Relaxed crystal structures

Ti2CrPt (Fm-3m), relaxed in PBEsol:
{"group": "Fm-3m", "cell": {"a": 6.095}, "sites": [["Ti", "8c", 0.25, 0.25, 0.25], ["Cr", "4a", 0, 0, 0], ["Pt", "4b", 0.5, 0.5, 0.5]]}

TiCrIr2 (I4/mmm), relaxed in PBEsol:
{"group": "I4/mmm", "cell": {"a": 3.93, "c": 7.18}, "sites": [["Cr", "2a", 0, 0, 0], ["Ti", "2b", 0, 0, 0.5], ["Ir", "4d", 0, 0.5, 0.25]]}

Ti2CrZnAl4 (P4/mmm), relaxed in PBEsol:
{"group": "P4/mmm", "cell": {"a": 3.808, "c": 8.039}, "sites": [["Ti", "1a", 0, 0, 0], ["Ti", "1b", 0, 0, 0.5], ["Cr", "1c", 0.5, 0.5, 0], ["Zn", "1d", 0.5, 0.5, 0.5], ["Al", "4i", 0, 0.5, 0.2446]]}
